Relaxed structures from a DFT study of an adlayer of SiF on Si-terminated NbSi2(10-12)

They can include metastable forms and reference structures, such as a clean host or a free molecule. Learned potentials proposed many of the starting structures, and made any amorphous part.

A slab (F9Nb27Si69), relaxed in rev-vdW-DF2 with the first 45 atoms held:
105
Lattice="14.3393 0 0 -4.658 10.7008 0 0 0 25" pbc="T T F"
Si 10.837 1.617 6
Si 6.56 2.243 6.037
Si -0.275 5.184 6
Si 9.787 5.81 6.037
Si 2.952 8.751 6
Si -1.325 9.377 6.037
Si 13.782 0.504 6.487
Si 2.67 4.071 6.487
Si 5.897 7.638 6.487
Nb 8.364 0.541 6.881
Si 4.105 1.081 6.863
Nb 11.592 4.108 6.881
Si 7.332 4.648 6.863
Nb 0.479 7.674 6.881
Si 10.559 8.215 6.863
Nb 0.284 2.986 7.313
Nb 3.511 6.553 7.313
Nb 6.738 10.12 7.313
Nb 1.702 0.082 7.744
Nb 4.929 3.648 7.744
Nb 8.156 7.215 7.744
Si 9.119 3.031 7.763
Si -1.993 6.598 7.763
Si 1.234 10.165 7.763
Si 12.238 1.901 8.138
Si 1.126 5.468 8.138
Si 4.353 9.035 8.138
Si 6.803 2.023 8.588
Si 2.526 2.649 8.626
Si 10.03 5.59 8.588
Si 5.753 6.216 8.626
Si -1.082 9.157 8.588
Si 8.981 9.783 8.626
Si 9.748 0.911 9.076
Si -1.364 4.478 9.076
Si 1.863 8.045 9.076
Nb 4.331 0.947 9.47
Si 0.071 1.487 9.451
Nb 7.558 4.514 9.47
Si 3.298 5.054 9.451
Nb 10.785 8.081 9.47
Si 6.525 8.621 9.451
Nb 10.589 3.393 9.901
Nb -0.523 6.96 9.901
Nb 2.704 10.526 9.901
Si 5.084 3.438 10.309
Si 8.321 7.004 10.327
Si -2.796 10.565 10.304
Nb 12.006 0.489 10.371
Nb 0.89 4.062 10.366
Nb 4.128 7.64 10.361
Si 8.22 2.285 10.677
Si 11.44 5.84 10.749
Si 0.345 9.409 10.693
Si 2.798 2.451 11.145
Si 12.81 2.982 11.106
Si 6.029 6.025 11.161
Si 1.731 6.607 11.152
Si 9.261 9.566 11.16
Si 4.955 10.209 11.211
Si 5.689 1.289 11.637
Si -2.195 8.445 11.641
Si 8.964 4.832 11.71
Nb 0.4 1.392 12.005
Nb 3.599 4.968 12.037
Nb 6.787 8.542 12.041
Si 10.356 1.92 12.075
Si -0.671 5.554 12.165
Si 2.508 9.064 12.165
Nb 3.3 0.194 12.414
Nb 6.506 3.745 12.447
Nb 9.707 7.328 12.509
Nb 7.937 0.89 12.846
Nb 0.061 8.041 12.859
Si 12.44 0.459 13.015
Nb 11.218 4.387 13.014
Si 4.282 7.437 13.02
Si 1.393 3.947 13.112
Si 4.148 2.639 13.315
Si 7.411 6.217 13.255
Si -0.862 3.285 13.392
Si -3.765 9.842 13.386
Si 1.892 6.407 13.601
Si -2.25 6.879 13.62
Si 4.951 9.667 13.625
Si 0.942 10.418 13.636
Si 8.669 3.232 13.716
Si 2.029 1.811 14.085
Si 5.317 5.491 14.064
Si 8.417 9.051 14.07
Si 6.119 1.906 14.504
Si -1.787 9.145 14.511
Si 11.541 2.045 14.595
Si 9.834 6.462 14.924
Si 9.434 1.016 14.969
Si 9.872 4.241 15.344
F 4.957 5.333 15.631
F 7.972 8.948 15.622
F 1.673 1.64 15.651
F 12.438 2.006 15.958
F 6.344 2.23 16.067
F -1.468 9.45 16.06
F 10.328 7.307 16.222
F 8.987 0.71 16.485
F 10.129 3.688 16.835

A slab (F9Nb27Si69), relaxed in rev-vdW-DF2 with the first 45 atoms held:
105
Lattice="14.3393 0 0 -4.658 10.7008 0 0 0 25" pbc="T T F"
Si 10.837 1.617 6
Si 6.56 2.243 6.037
Si -0.275 5.184 6
Si 9.787 5.81 6.037
Si 2.952 8.751 6
Si -1.325 9.377 6.037
Si 13.782 0.504 6.487
Si 2.67 4.071 6.487
Si 5.897 7.638 6.487
Nb 8.364 0.541 6.881
Si 4.105 1.081 6.863
Nb 11.592 4.108 6.881
Si 7.332 4.648 6.863
Nb 0.479 7.674 6.881
Si 10.559 8.215 6.863
Nb 0.284 2.986 7.313
Nb 3.511 6.553 7.313
Nb 6.738 10.12 7.313
Nb 1.702 0.082 7.744
Nb 4.929 3.648 7.744
Nb 8.156 7.215 7.744
Si 9.119 3.031 7.763
Si -1.993 6.598 7.763
Si 1.234 10.165 7.763
Si 12.238 1.901 8.138
Si 1.126 5.468 8.138
Si 4.353 9.035 8.138
Si 6.803 2.023 8.588
Si 2.526 2.649 8.626
Si 10.03 5.59 8.588
Si 5.753 6.216 8.626
Si -1.082 9.157 8.588
Si 8.981 9.783 8.626
Si 9.748 0.911 9.076
Si -1.364 4.478 9.076
Si 1.863 8.045 9.076
Nb 4.331 0.947 9.47
Si 0.071 1.487 9.451
Nb 7.558 4.514 9.47
Si 3.298 5.054 9.451
Nb 10.785 8.081 9.47
Si 6.525 8.621 9.451
Nb 10.589 3.393 9.901
Nb -0.523 6.96 9.901
Nb 2.704 10.526 9.901
Si 5.088 3.433 10.322
Si 8.313 7.005 10.335
Si -2.804 10.556 10.31
Nb 12.003 0.484 10.38
Nb 0.897 4.057 10.363
Nb 4.132 7.621 10.365
Si 8.206 2.277 10.704
Si 11.472 5.832 10.722
Si 0.277 9.416 10.707
Si 12.816 2.978 11.101
Si 2.812 2.436 11.161
Si 6.039 5.999 11.17
Si 1.717 6.605 11.172
Si 9.247 9.552 11.158
Si 4.955 10.214 11.234
Si 8.946 4.856 11.65
Si 5.692 1.272 11.668
Si -2.17 8.411 11.656
Si 2.43 8.969 11.836
Nb 0.384 1.382 12.017
Si 10.367 1.919 12.074
Nb 3.573 4.969 12.054
Nb 6.779 8.524 12.094
Si -0.661 5.548 12.169
Nb 3.267 0.165 12.442
Nb 6.519 3.733 12.444
Nb 9.759 7.301 12.463
Nb 7.916 0.846 12.918
Nb 11.201 4.458 12.919
Nb 0.129 8.04 12.927
Si 4.349 7.459 13.02
Si 12.425 0.43 13.057
Si 1.313 3.815 13.065
Si -3.774 9.791 13.331
Si 4.12 2.696 13.381
Si -0.966 3.257 13.416
Si 7.395 6.201 13.383
Si 1.721 6.159 13.625
Si 8.79 3.309 13.712
Si -2.246 6.882 13.661
Si 5.092 9.841 13.718
Si 0.815 10.603 13.825
Si 2.057 1.762 14.125
Si 5.251 5.402 14.075
Si 8.46 8.973 14.092
Si 2.65 8.986 14.188
Si -1.787 9.121 14.524
Si 6.136 2.09 14.571
Si 9.369 5.481 14.599
Si 11.595 2.079 14.656
Si 9.446 1.203 15.028
F 4.871 5.313 15.643
F 1.636 1.613 15.676
F 8.122 8.87 15.667
F 2.769 8.771 15.792
F 12.384 2.045 16.082
F 6.388 2.434 16.126
F -1.547 9.379 16.098
F 9.611 5.787 16.164
F 9.026 0.958 16.562

A slab (F12Nb27Si72), relaxed in rev-vdW-DF2 with the first 45 atoms held:
111
Lattice="14.3393 0 0 -4.658 10.7008 0 0 0 25" pbc="T T F"
Si 10.837 1.617 6
Si 6.56 2.243 6.037
Si -0.275 5.184 6
Si 9.787 5.81 6.037
Si 2.952 8.751 6
Si -1.325 9.377 6.037
Si 13.782 0.504 6.487
Si 2.67 4.071 6.487
Si 5.897 7.638 6.487
Nb 8.364 0.541 6.881
Si 4.105 1.081 6.863
Nb 11.592 4.108 6.881
Si 7.332 4.648 6.863
Nb 0.479 7.674 6.881
Si 10.559 8.215 6.863
Nb 0.284 2.986 7.313
Nb 3.511 6.553 7.313
Nb 6.738 10.12 7.313
Nb 1.702 0.082 7.744
Nb 4.929 3.648 7.744
Nb 8.156 7.215 7.744
Si 9.119 3.031 7.763
Si -1.993 6.598 7.763
Si 1.234 10.165 7.763
Si 12.238 1.901 8.138
Si 1.126 5.468 8.138
Si 4.353 9.035 8.138
Si 6.803 2.023 8.588
Si 2.526 2.649 8.626
Si 10.03 5.59 8.588
Si 5.753 6.216 8.626
Si -1.082 9.157 8.588
Si 8.981 9.783 8.626
Si 9.748 0.911 9.076
Si -1.364 4.478 9.076
Si 1.863 8.045 9.076
Nb 4.331 0.947 9.47
Si 0.071 1.487 9.451
Nb 7.558 4.514 9.47
Si 3.298 5.054 9.451
Nb 10.785 8.081 9.47
Si 6.525 8.621 9.451
Nb 10.589 3.393 9.901
Nb -0.523 6.96 9.901
Nb 2.704 10.526 9.901
Si 5.078 3.428 10.33
Si 8.306 6.995 10.33
Si -2.807 10.562 10.33
Nb 12.007 0.5 10.397
Nb 0.894 4.067 10.397
Nb 4.122 7.634 10.397
Si 8.245 2.275 10.673
Si 11.472 5.843 10.674
Si 0.36 9.409 10.673
Si 2.791 2.4 11.139
Si 6.018 5.966 11.139
Si 9.246 9.535 11.139
Si 12.821 3.094 11.225
Si 1.709 6.66 11.224
Si 4.937 10.227 11.224
Si 5.707 1.294 11.616
Si 8.934 4.861 11.616
Si -2.179 8.428 11.616
Nb 0.311 1.379 12.046
Nb 3.539 4.945 12.048
Nb 6.767 8.512 12.047
Si 10.4 1.972 12.118
Si -0.712 5.54 12.119
Si 2.515 9.106 12.118
Nb 3.342 0.143 12.44
Nb 6.571 3.71 12.44
Nb 9.797 7.277 12.44
Nb 7.947 0.986 12.87
Nb 11.173 4.554 12.872
Nb 0.061 8.12 12.869
Si 12.383 0.205 13.038
Si 1.272 3.771 13.039
Si 4.497 7.339 13.037
Si 4.051 2.662 13.337
Si 7.277 6.229 13.336
Si -3.836 9.797 13.339
Si 8.881 3.322 13.745
Si -2.233 6.891 13.743
Si 0.995 10.456 13.743
Si 12.99 2.806 13.765
Si 1.874 6.37 13.765
Si 5.102 9.937 13.765
Si 1.951 1.631 14.064
Si 5.179 5.197 14.066
Si 8.405 8.763 14.067
Si 6.043 1.983 14.526
Si 9.272 5.551 14.526
Si -1.841 9.119 14.527
Si 11.692 1.3 15.039
Si 0.575 4.864 15.041
Si 3.802 8.431 15.037
Si 9.342 1.295 15.092
Si -1.776 4.862 15.095
Si 1.451 8.429 15.094
F 1.602 1.511 15.633
F 4.833 5.081 15.636
F 8.057 8.645 15.636
F 6.239 2.301 16.092
F 9.463 5.865 16.095
F -1.646 9.438 16.093
F 12.35 0.723 16.391
F 1.236 4.287 16.392
F 4.462 7.855 16.388
F 8.793 0.961 16.572
F 12.02 4.532 16.578
F 0.903 8.096 16.575

A slab (F12Nb27Si72), relaxed in rev-vdW-DF2 with the first 45 atoms held:
111
Lattice="14.3393 0 0 -4.658 10.7008 0 0 0 25" pbc="T T F"
Si 10.837 1.617 6
Si 6.56 2.243 6.037
Si -0.275 5.184 6
Si 9.787 5.81 6.037
Si 2.952 8.751 6
Si -1.325 9.377 6.037
Si 13.782 0.504 6.487
Si 2.67 4.071 6.487
Si 5.897 7.638 6.487
Nb 8.364 0.541 6.881
Si 4.105 1.081 6.863
Nb 11.592 4.108 6.881
Si 7.332 4.648 6.863
Nb 0.479 7.674 6.881
Si 10.559 8.215 6.863
Nb 0.284 2.986 7.313
Nb 3.511 6.553 7.313
Nb 6.738 10.12 7.313
Nb 1.702 0.082 7.744
Nb 4.929 3.648 7.744
Nb 8.156 7.215 7.744
Si 9.119 3.031 7.763
Si -1.993 6.598 7.763
Si 1.234 10.165 7.763
Si 12.238 1.901 8.138
Si 1.126 5.468 8.138
Si 4.353 9.035 8.138
Si 6.803 2.023 8.588
Si 2.526 2.649 8.626
Si 10.03 5.59 8.588
Si 5.753 6.216 8.626
Si -1.082 9.157 8.588
Si 8.981 9.783 8.626
Si 9.748 0.911 9.076
Si -1.364 4.478 9.076
Si 1.863 8.045 9.076
Nb 4.331 0.947 9.47
Si 0.071 1.487 9.451
Nb 7.558 4.514 9.47
Si 3.298 5.054 9.451
Nb 10.785 8.081 9.47
Si 6.525 8.621 9.451
Nb 10.589 3.393 9.901
Nb -0.523 6.96 9.901
Nb 2.704 10.526 9.901
Si 5.091 3.426 10.324
Nb 0.889 4.053 10.326
Si 8.305 7.001 10.347
Si -2.813 10.563 10.322
Nb 12.006 0.499 10.396
Nb 4.121 7.624 10.388
Si 8.242 2.274 10.677
Si 11.474 5.836 10.675
Si 0.34 9.411 10.698
Si 9.233 9.528 11.133
Si 2.789 2.426 11.154
Si 12.822 3.077 11.239
Si 6.024 5.968 11.151
Si 1.718 6.653 11.2
Si 4.938 10.231 11.247
Si 5.684 1.298 11.622
Si 8.95 4.87 11.628
Si -2.139 8.431 11.62
Nb 3.545 4.932 12.008
Nb 0.335 1.391 12.053
Si 10.396 1.968 12.111
Si -0.672 5.536 12.104
Nb 6.728 8.501 12.085
Si 2.515 9.083 12.128
Nb 3.285 0.174 12.436
Nb 6.578 3.708 12.442
Nb 9.824 7.301 12.461
Nb 7.933 0.977 12.873
Si 1.198 3.843 12.918
Nb 11.198 4.571 12.882
Nb 0.102 8.104 12.935
Si 12.373 0.226 13.013
Si 4.4 7.306 13.039
Si -3.844 9.815 13.29
Si 4.099 2.666 13.353
Si 7.27 6.221 13.37
Si 0.941 10.484 13.632
Si 8.915 3.295 13.743
Si 1.832 6.096 13.676
Si -2.211 6.871 13.736
Si -1.226 2.981 13.789
Si 4.927 9.807 13.801
Si 2.007 1.801 14.08
Si 5.145 5.186 14.052
Si 8.383 8.78 14.063
Si 6.065 1.956 14.537
Si 9.266 5.542 14.535
Si -1.867 9.109 14.511
Si 11.779 1.421 14.956
Si 9.43 1.25 15.066
Si -1.409 5.004 15.145
Si 3.57 8.283 15.085
Si 1.189 8.259 15.436
F 1.588 1.713 15.635
F 4.78 5.05 15.616
F 8.098 8.717 15.646
Si 0.765 5.962 15.761
F 6.275 2.277 16.099
F 9.494 5.855 16.098
F -1.822 9.377 16.098
F 12.451 0.867 16.314
F 4.395 7.745 16.367
F 12.196 4.593 16.531
F 8.887 0.969 16.557
F 0.9 9.332 16.623
F 1.295 5.042 16.975

A slab (F12Nb27Si72), relaxed in rev-vdW-DF2 with the first 45 atoms held:
111
Lattice="14.3393 0 0 -4.658 10.7008 0 0 0 25" pbc="T T F"
Si 10.837 1.617 6
Si 6.56 2.243 6.037
Si -0.275 5.184 6
Si 9.787 5.81 6.037
Si 2.952 8.751 6
Si -1.325 9.377 6.037
Si 13.782 0.504 6.487
Si 2.67 4.071 6.487
Si 5.897 7.638 6.487
Nb 8.364 0.541 6.881
Si 4.105 1.081 6.863
Nb 11.592 4.108 6.881
Si 7.332 4.648 6.863
Nb 0.479 7.674 6.881
Si 10.559 8.215 6.863
Nb 0.284 2.986 7.313
Nb 3.511 6.553 7.313
Nb 6.738 10.12 7.313
Nb 1.702 0.082 7.744
Nb 4.929 3.648 7.744
Nb 8.156 7.215 7.744
Si 9.119 3.031 7.763
Si -1.993 6.598 7.763
Si 1.234 10.165 7.763
Si 12.238 1.901 8.138
Si 1.126 5.468 8.138
Si 4.353 9.035 8.138
Si 6.803 2.023 8.588
Si 2.526 2.649 8.626
Si 10.03 5.59 8.588
Si 5.753 6.216 8.626
Si -1.082 9.157 8.588
Si 8.981 9.783 8.626
Si 9.748 0.911 9.076
Si -1.364 4.478 9.076
Si 1.863 8.045 9.076
Nb 4.331 0.947 9.47
Si 0.071 1.487 9.451
Nb 7.558 4.514 9.47
Si 3.298 5.054 9.451
Nb 10.785 8.081 9.47
Si 6.525 8.621 9.451
Nb 10.589 3.393 9.901
Nb -0.523 6.96 9.901
Nb 2.704 10.526 9.901
Si 5.104 3.426 10.328
Nb 0.884 4.045 10.316
Si 8.302 6.992 10.334
Nb 4.112 7.63 10.337
Si -2.805 10.57 10.335
Nb 12.009 0.504 10.386
Si 8.222 2.293 10.706
Si 11.457 5.839 10.687
Si 0.353 9.402 10.693
Si 9.249 9.546 11.136
Si 2.809 2.435 11.167
Si 12.828 3.075 11.241
Si 5.951 5.926 11.182
Si 1.724 6.64 11.183
Si 4.952 10.243 11.221
Si 5.693 1.29 11.624
Si -2.128 8.444 11.613
Si 8.923 4.867 11.673
Nb 3.536 4.942 11.973
Nb 0.338 1.389 12.058
Si 10.398 1.932 12.098
Si -0.658 5.526 12.107
Nb 6.708 8.511 12.089
Si 2.577 9.038 12.144
Nb 9.804 7.314 12.437
Nb 3.319 0.193 12.466
Nb 6.556 3.685 12.573
Nb 7.957 0.934 12.858
Si 1.21 3.831 12.893
Nb 11.186 4.527 12.888
Si 4.411 7.27 12.944
Nb 0.109 8.087 12.925
Si 12.36 0.211 13.002
Si 7.284 6.331 13.244
Si 4.109 2.76 13.345
Si -3.87 9.828 13.328
Si 1.809 6.064 13.649
Si 0.991 10.415 13.597
Si -2.201 6.865 13.694
Si -1.239 2.926 13.806
Si 8.96 3.302 13.832
Si 4.862 9.707 13.802
Si 2.031 1.83 14.077
Si 8.394 8.756 14.074
Si 6.082 1.856 14.507
Si -1.883 9.095 14.506
Si 9.489 5.743 14.55
Si 7.221 4.69 14.858
Si 11.75 1.382 14.956
Si 9.396 1.241 15.059
Si -1.445 4.945 15.131
Si 3.606 8.123 15.079
Si 1.215 8.184 15.431
F 1.617 1.749 15.634
F 8.073 8.68 15.649
Si 0.728 5.903 15.733
F 6.167 2.028 16.107
F 9.831 6.141 16.078
F -1.799 9.358 16.092
F 4.428 7.324 16.219
F 12.411 0.807 16.311
F 6.718 4.851 16.369
F 12.2 4.542 16.539
F 8.875 0.946 16.557
F 0.957 9.284 16.599
F 1.273 4.965 16.928

A slab (F12Nb27Si72), relaxed in rev-vdW-DF2 with the first 45 atoms held:
111
Lattice="14.3393 0 0 -4.658 10.7008 0 0 0 25" pbc="T T F"
Si 10.837 1.617 6
Si 6.56 2.243 6.037
Si -0.275 5.184 6
Si 9.787 5.81 6.037
Si 2.952 8.751 6
Si -1.325 9.377 6.037
Si 13.782 0.504 6.487
Si 2.67 4.071 6.487
Si 5.897 7.638 6.487
Nb 8.364 0.541 6.881
Si 4.105 1.081 6.863
Nb 11.592 4.108 6.881
Si 7.332 4.648 6.863
Nb 0.479 7.674 6.881
Si 10.559 8.215 6.863
Nb 0.284 2.986 7.313
Nb 3.511 6.553 7.313
Nb 6.738 10.12 7.313
Nb 1.702 0.082 7.744
Nb 4.929 3.648 7.744
Nb 8.156 7.215 7.744
Si 9.119 3.031 7.763
Si -1.993 6.598 7.763
Si 1.234 10.165 7.763
Si 12.238 1.901 8.138
Si 1.126 5.468 8.138
Si 4.353 9.035 8.138
Si 6.803 2.023 8.588
Si 2.526 2.649 8.626
Si 10.03 5.59 8.588
Si 5.753 6.216 8.626
Si -1.082 9.157 8.588
Si 8.981 9.783 8.626
Si 9.748 0.911 9.076
Si -1.364 4.478 9.076
Si 1.863 8.045 9.076
Nb 4.331 0.947 9.47
Si 0.071 1.487 9.451
Nb 7.558 4.514 9.47
Si 3.298 5.054 9.451
Nb 10.785 8.081 9.47
Si 6.525 8.621 9.451
Nb 10.589 3.393 9.901
Nb -0.523 6.96 9.901
Nb 2.704 10.526 9.901
Nb 0.883 4.055 10.339
Si 8.311 6.996 10.323
Nb 4.118 7.643 10.346
Si -2.803 10.565 10.317
Nb 12 0.502 10.372
Si 5.091 3.428 10.391
Si 8.226 2.296 10.694
Si 11.457 5.838 10.683
Si 0.361 9.408 10.682
Si 9.253 9.563 11.133
Si 2.821 2.418 11.172
Si 12.833 3.069 11.215
Si 5.958 5.934 11.168
Si 1.737 6.642 11.203
Si 4.943 10.24 11.204
Si 5.694 1.29 11.636
Si -2.16 8.418 11.613
Si 8.92 4.871 11.674
Nb 0.334 1.381 12.021
Nb 3.498 4.922 12.045
Si 10.405 1.929 12.099
Si -0.71 5.542 12.104
Nb 6.746 8.537 12.057
Si 2.556 9.069 12.14
Nb 3.328 0.082 12.434
Nb 9.805 7.322 12.43
Nb 6.613 3.735 12.586
Nb 7.954 0.978 12.861
Si 1.134 3.812 12.935
Nb 11.188 4.502 12.877
Si 4.46 7.316 12.938
Nb 0.096 8.064 12.851
Si 12.388 0.236 12.999
Si 7.324 6.366 13.222
Si -3.776 9.85 13.299
Si 2.818 2.257 13.655
Si -2.206 6.878 13.726
Si 0.968 10.396 13.744
Si 13.081 2.828 13.774
Si 8.98 3.298 13.824
Si 1.85 6.215 13.762
Si 5.03 9.872 13.758
Si 8.453 8.82 14.05
Si 4.522 3.808 14.211
Si 6.046 1.851 14.534
Si 9.55 5.799 14.537
Si -1.775 9.065 14.521
Si 7.355 4.748 14.87
Si 11.753 1.314 15.012
Si 3.837 8.301 15.023
Si 9.388 1.273 15.089
Si 0.497 4.78 15.068
Si -1.853 4.857 15.115
Si 1.486 8.335 15.078
F 8.102 8.692 15.617
F 4.334 4.467 15.678
F 6.312 2 16.126
F 9.883 6.251 16.056
F -1.623 9.39 16.091
F 1.132 3.938 16.289
F 4.523 7.591 16.292
F 12.398 0.703 16.358
F 6.944 4.839 16.412
F 8.889 0.922 16.582
F 11.983 4.488 16.603
F 0.917 8.002 16.553

A slab (F15Nb27Si75), relaxed in rev-vdW-DF2 with the first 45 atoms held:
117
Lattice="14.3393 0 0 -4.658 10.7008 0 0 0 25" pbc="T T F"
Si 10.837 1.617 6
Si 6.56 2.243 6.037
Si -0.275 5.184 6
Si 9.787 5.81 6.037
Si 2.952 8.751 6
Si -1.325 9.377 6.037
Si 13.782 0.504 6.487
Si 2.67 4.071 6.487
Si 5.897 7.638 6.487
Nb 8.364 0.541 6.881
Si 4.105 1.081 6.863
Nb 11.592 4.108 6.881
Si 7.332 4.648 6.863
Nb 0.479 7.674 6.881
Si 10.559 8.215 6.863
Nb 0.284 2.986 7.313
Nb 3.511 6.553 7.313
Nb 6.738 10.12 7.313
Nb 1.702 0.082 7.744
Nb 4.929 3.648 7.744
Nb 8.156 7.215 7.744
Si 9.119 3.031 7.763
Si -1.993 6.598 7.763
Si 1.234 10.165 7.763
Si 12.238 1.901 8.138
Si 1.126 5.468 8.138
Si 4.353 9.035 8.138
Si 6.803 2.023 8.588
Si 2.526 2.649 8.626
Si 10.03 5.59 8.588
Si 5.753 6.216 8.626
Si -1.082 9.157 8.588
Si 8.981 9.783 8.626
Si 9.748 0.911 9.076
Si -1.364 4.478 9.076
Si 1.863 8.045 9.076
Nb 4.331 0.947 9.47
Si 0.071 1.487 9.451
Nb 7.558 4.514 9.47
Si 3.298 5.054 9.451
Nb 10.785 8.081 9.47
Si 6.525 8.621 9.451
Nb 10.589 3.393 9.901
Nb -0.523 6.96 9.901
Nb 2.704 10.526 9.901
Si 5.099 3.426 10.338
Si 8.336 7.005 10.343
Si -2.789 10.562 10.331
Nb 12.007 0.489 10.396
Nb 0.9 4.061 10.39
Nb 4.122 7.633 10.391
Si 8.222 2.288 10.695
Si 11.452 5.848 10.698
Si 0.34 9.412 10.716
Si 2.802 2.415 11.139
Si 5.991 5.956 11.124
Si 9.235 9.533 11.134
Si 12.831 3.089 11.195
Si 1.707 6.621 11.17
Si 4.927 10.224 11.211
Si 5.729 1.278 11.593
Si 8.936 4.856 11.629
Si -2.151 8.418 11.638
Nb 3.543 4.938 12.015
Nb 6.727 8.505 12.009
Nb 0.298 1.412 12.08
Si 10.394 1.92 12.1
Si -0.699 5.463 12.071
Si 2.48 9.104 12.15
Nb 3.374 0.196 12.434
Nb 6.57 3.722 12.532
Nb 9.811 7.324 12.578
Nb 11.16 4.446 12.837
Nb 7.95 0.942 12.868
Nb 0.041 7.983 12.916
Si 12.384 0.17 13.051
Si 1.306 3.914 13.084
Si 4.533 7.364 13.061
Si 7.401 6.337 13.18
Si -3.695 9.928 13.188
Si 4.004 2.683 13.349
Si 2.067 6.485 13.636
Si 12.862 2.624 13.752
Si 8.907 3.265 13.78
Si -2.123 6.718 13.752
Si 5.134 9.914 13.769
Si 1.105 10.266 13.91
Si 1.961 1.662 14.095
Si 4.883 5.218 14.141
Si 8.171 8.767 14.09
Si 5.979 1.86 14.437
Si 9.578 5.59 14.547
Si -1.482 9.488 14.551
Si 7.279 4.719 14.864
Si -3.566 8.274 14.903
Si 11.6 1.164 15.103
Si 9.252 1.276 15.129
Si -1.748 4.652 15.052
Si 3.916 8.408 15.147
Si 0.65 4.911 15.21
Si 0.301 7.241 15.497
F 1.583 1.466 15.647
F 4.278 5.013 15.627
F 7.668 8.566 15.609
Si 1.737 9.05 15.867
F 6.104 2.122 16.028
F 9.82 5.824 16.131
F -1.158 9.97 16.07
F 7.004 4.757 16.443
F 4.718 7.706 16.36
F 10.284 8.484 16.413
F 12.258 0.584 16.451
F 1.244 4.075 16.451
F 12.051 4.301 16.532
F 8.708 0.969 16.613
F -0.87 7.262 16.65
F 1.833 9.766 17.303

A slab (F15Nb27Si75), relaxed in rev-vdW-DF2 with the first 45 atoms held:
117
Lattice="14.3393 0 0 -4.658 10.7008 0 0 0 25" pbc="T T F"
Si 10.837 1.617 6
Si 6.56 2.243 6.037
Si -0.275 5.184 6
Si 9.787 5.81 6.037
Si 2.952 8.751 6
Si -1.325 9.377 6.037
Si 13.782 0.504 6.487
Si 2.67 4.071 6.487
Si 5.897 7.638 6.487
Nb 8.364 0.541 6.881
Si 4.105 1.081 6.863
Nb 11.592 4.108 6.881
Si 7.332 4.648 6.863
Nb 0.479 7.674 6.881
Si 10.559 8.215 6.863
Nb 0.284 2.986 7.313
Nb 3.511 6.553 7.313
Nb 6.738 10.12 7.313
Nb 1.702 0.082 7.744
Nb 4.929 3.648 7.744
Nb 8.156 7.215 7.744
Si 9.119 3.031 7.763
Si -1.993 6.598 7.763
Si 1.234 10.165 7.763
Si 12.238 1.901 8.138
Si 1.126 5.468 8.138
Si 4.353 9.035 8.138
Si 6.803 2.023 8.588
Si 2.526 2.649 8.626
Si 10.03 5.59 8.588
Si 5.753 6.216 8.626
Si -1.082 9.157 8.588
Si 8.981 9.783 8.626
Si 9.748 0.911 9.076
Si -1.364 4.478 9.076
Si 1.863 8.045 9.076
Nb 4.331 0.947 9.47
Si 0.071 1.487 9.451
Nb 7.558 4.514 9.47
Si 3.298 5.054 9.451
Nb 10.785 8.081 9.47
Si 6.525 8.621 9.451
Nb 10.589 3.393 9.901
Nb -0.523 6.96 9.901
Nb 2.704 10.526 9.901
Si 5.104 3.432 10.338
Si 8.332 7.005 10.32
Si -2.795 10.566 10.335
Nb 12.007 0.493 10.367
Nb 0.895 4.065 10.389
Nb 4.123 7.622 10.395
Si 8.228 2.278 10.687
Si 11.446 5.849 10.719
Si 0.335 9.407 10.719
Si 2.793 2.413 11.12
Si 6.034 5.965 11.147
Si 9.275 9.555 11.145
Si 12.834 3.091 11.216
Si 1.698 6.628 11.193
Si 4.931 10.22 11.205
Si 5.724 1.289 11.606
Si -2.179 8.446 11.644
Si 8.911 4.889 11.677
Nb 3.541 4.942 11.981
Nb 6.761 8.537 12.014
Nb 0.315 1.393 12.067
Si 10.431 1.88 12.097
Si -0.71 5.479 12.08
Si 2.466 9.118 12.154
Nb 3.382 0.211 12.44
Nb 9.793 7.325 12.454
Nb 6.535 3.735 12.58
Nb 7.948 0.92 12.867
Nb 11.161 4.396 12.884
Nb 0.018 8.002 12.935
Si 12.354 0.235 13.003
Si 4.647 7.285 13.045
Si 1.336 3.905 13.051
Si 7.476 6.379 13.225
Si 4.016 2.676 13.291
Si -3.812 9.834 13.377
Si 8.895 3.21 13.6
Si 2.138 6.553 13.677
Si 5.015 9.744 13.726
Si 12.968 2.651 13.764
Si -2.217 6.864 13.753
Si 1.011 10.318 13.921
Si 1.952 1.687 14.079
Si 4.879 5.155 14.116
Si 8.337 8.814 14.063
Si 6.03 1.88 14.461
Si -1.753 9.331 14.486
Si 7.402 4.817 14.882
Si -1.609 4.811 14.98
Si 9.339 1.092 15.063
Si 11.676 1.251 15.103
Si 10.253 6.996 15.144
Si 3.692 8.242 15.09
Si 0.804 4.978 15.153
Si 9.852 4.699 15.265
Si 0.278 7.271 15.516
F 1.618 1.524 15.643
F 4.252 4.945 15.589
F 7.748 8.713 15.564
Si 1.638 9.132 15.879
F 6.148 2.146 16.047
F -1.484 9.75 16.026
F 4.501 7.603 16.335
F 12.318 0.645 16.445
F 1.347 4.138 16.411
F 6.863 4.869 16.398
F 10.143 7.933 16.45
F 8.775 0.783 16.54
F -1.926 4.486 16.539
F 9.913 3.799 16.614
F -0.851 7.192 16.695
F 1.791 9.83 17.317
